Relaxed structures: Fm-3m LiCl(100) on Cmcm CaSO4(010)

4 cells of LiCl(100) on 1 of CaSO4(010), with [01-1] along [100]; the film is strained by −3.0% and −3.4% in the plane and +2.5% along its normal. The learned potential PET-MAD placed the film on the substrate, for up to three pairs of terminations. DFT then relaxed up to 6 Å on each side of the interface, with the rest of the substrate held and the rest of the film rigid, and the same atoms of each slab alone.

The interface (12 Ca, 32 Cl, 32 Li, 48 O and 12 S atoms), relaxed in r2SCAN+rVV10:
136
Lattice="6.9452 0 0 0 6.9712 0 0 0 51.84" pbc="T T F"
O 2.242 1.742 6.549
O 4.696 1.746 6.54
S 3.472 1.742 7.346
Ca 6.942 1.737 7.427
O 0.01 4.022 7.635
O 0 6.422 7.63
O 3.478 0.542 8.251
O 3.475 2.939 8.255
S 0.001 5.223 8.477
Ca 3.47 5.225 8.746
O 1.187 5.23 9.387
O 5.753 5.22 9.377
O 1.19 1.741 9.622
O 5.757 1.74 9.623
Ca 3.472 1.741 10.431
S 0.001 1.742 10.499
O 3.473 4.044 10.833
O 3.473 6.409 10.83
O 0.001 0.558 11.385
O 0.002 2.925 11.384
Ca 0 5.228 11.678
S 3.473 5.227 11.723
O 2.284 5.228 12.589
O 4.661 5.228 12.589
O 2.284 1.743 12.723
O 4.661 1.743 12.723
Ca 0 1.743 13.579
S 3.473 1.743 13.596
O 0 4.049 13.922
O 0 6.408 13.922
O 3.473 0.563 14.48
O 3.473 2.922 14.48
S 0 5.228 14.806
Ca 3.473 5.228 14.823
O 1.188 5.228 15.679
O 5.757 5.228 15.679
O 1.188 1.743 15.813
O 5.757 1.743 15.813
S 0 1.743 16.686
Ca 3.473 1.743 16.669
O 3.473 4.049 17.012
O 3.473 6.408 17.012
O 0 0.563 17.57
O 0 2.922 17.57
Ca 0 5.228 17.913
S 3.473 5.228 17.896
O 2.284 5.228 18.77
O 4.661 5.228 18.77
O 2.284 1.743 18.903
O 4.661 1.743 18.903
S 3.473 1.737 19.77
Ca 0 1.755 19.799
O 0 4.061 20.121
O 0 6.425 20.086
O 3.473 0.551 20.662
O 3.473 2.914 20.668
Ca 3.473 5.217 21.031
S -0.001 5.256 20.992
O 1.192 5.273 21.866
O 5.753 5.273 21.868
O 1.194 1.748 22.025
O 5.75 1.742 22.031
Ca 3.471 1.706 22.735
S 0.001 1.782 22.93
O 3.472 3.996 23.183
O 3.472 6.384 23.281
O 0.001 3.014 23.717
O 0.006 0.606 23.807
S 3.473 5.153 24.122
Ca 0 5.288 24.109
O 2.244 5.114 24.934
O 4.701 5.114 24.935
Cl 6.944 6.599 26.86
Cl 6.944 3.188 26.977
Li 1.887 4.922 26.981
Li 5.056 4.922 26.981
Cl 3.472 3.087 27.087
Cl 3.472 6.757 27.243
Li 1.687 1.429 27.285
Li 5.256 1.429 27.286
Li 6.944 3.209 29.623
Cl 1.7 1.425 29.722
Cl 5.243 1.425 29.722
Li 3.471 3.168 29.654
Cl 1.732 4.907 29.679
Cl 5.211 4.907 29.679
Li 3.471 6.648 29.69
Li 6.944 6.605 29.753
Li 1.735 1.414 32.299
Li 5.208 1.414 32.299
Cl 3.471 3.157 32.299
Cl 6.944 3.157 32.299
Li 1.735 4.899 32.299
Li 5.208 4.899 32.299
Cl 3.471 6.642 32.299
Cl 6.944 6.642 32.299
Cl 1.735 1.414 34.903
Cl 5.208 1.414 34.903
Li 3.471 3.157 34.903
Li 6.944 3.157 34.903
Cl 1.735 4.899 34.903
Cl 5.208 4.899 34.903
Li 3.471 6.642 34.903
Li 6.944 6.642 34.903
Li 1.735 1.414 37.506
Li 5.208 1.414 37.506
Cl 3.471 3.157 37.506
Cl 6.944 3.157 37.506
Li 1.735 4.899 37.506
Li 5.208 4.899 37.506
Cl 3.471 6.642 37.506
Cl 6.944 6.642 37.506
Cl 1.735 1.414 40.11
Cl 5.208 1.414 40.11
Li 3.471 3.157 40.11
Li 6.944 3.157 40.11
Cl 1.735 4.899 40.11
Cl 5.208 4.899 40.11
Li 3.471 6.642 40.11
Li 6.944 6.642 40.11
Cl -0.001 3.155 42.682
Cl 3.472 3.155 42.682
Cl -0.001 6.64 42.682
Cl 3.472 6.64 42.682
Li 1.739 1.417 42.751
Li 5.212 1.417 42.751
Li 1.739 4.902 42.751
Li 5.212 4.902 42.751
Li 0 3.157 45.139
Li 3.473 3.157 45.139
Li 0 6.643 45.139
Li 3.473 6.643 45.139
Cl 1.737 1.411 45.33
Cl 5.21 1.411 45.33
Cl 1.737 4.896 45.33
Cl 5.21 4.896 45.33

The strained slab of Fm-3m LiCl(100) alone (32 Cl and 32 Li atoms), relaxed in r2SCAN+rVV10:
64
Lattice="6.9452 0 0 0 6.9712 0 0 0 32" pbc="T T F"
Cl 0.003 3.134 6.868
Cl 3.478 3.127 6.865
Cl 3.473 6.615 6.866
Cl 6.944 6.619 6.868
Li 1.739 1.394 7.072
Li 5.204 1.397 7.069
Li 1.738 4.879 7.072
Li 5.21 4.878 7.07
Li 3.471 3.134 9.435
Li 6.942 3.14 9.437
Li 3.467 6.621 9.428
Li 6.939 6.626 9.425
Cl 1.738 1.392 9.523
Cl 5.211 1.389 9.522
Cl 1.735 4.878 9.524
Cl 5.205 4.875 9.523
Li 1.735 1.393 12.104
Li 5.208 1.393 12.104
Cl 3.471 3.136 12.104
Cl 6.944 3.136 12.104
Li 1.735 4.879 12.104
Li 5.208 4.879 12.104
Cl 3.471 6.622 12.104
Cl 6.944 6.622 12.104
Cl 1.735 1.393 14.708
Cl 5.208 1.393 14.708
Li 3.471 3.136 14.708
Li 6.944 3.136 14.708
Cl 1.735 4.879 14.708
Cl 5.208 4.879 14.708
Li 3.471 6.622 14.708
Li 6.944 6.622 14.708
Li 1.735 1.393 17.312
Li 5.208 1.393 17.312
Cl 3.471 3.136 17.312
Cl 6.944 3.136 17.312
Li 1.735 4.879 17.312
Li 5.208 4.879 17.312
Cl 3.471 6.622 17.312
Cl 6.944 6.622 17.312
Cl 1.735 1.393 19.916
Cl 5.208 1.393 19.916
Li 3.471 3.136 19.916
Li 6.944 3.136 19.916
Cl 1.735 4.879 19.916
Cl 5.208 4.879 19.916
Li 3.471 6.622 19.916
Li 6.944 6.622 19.916
Cl -0.001 3.134 22.488
Cl 3.472 3.134 22.488
Cl -0.001 6.62 22.488
Cl 3.472 6.62 22.488
Li 1.739 1.396 22.556
Li 5.212 1.396 22.556
Li 1.739 4.882 22.556
Li 5.212 4.882 22.556
Li 0.001 3.137 24.944
Li 3.473 3.137 24.944
Li 0.001 6.622 24.944
Li 3.473 6.622 24.944
Cl 1.737 1.39 25.135
Cl 5.21 1.39 25.135
Cl 1.737 4.876 25.135
Cl 5.21 4.876 25.135
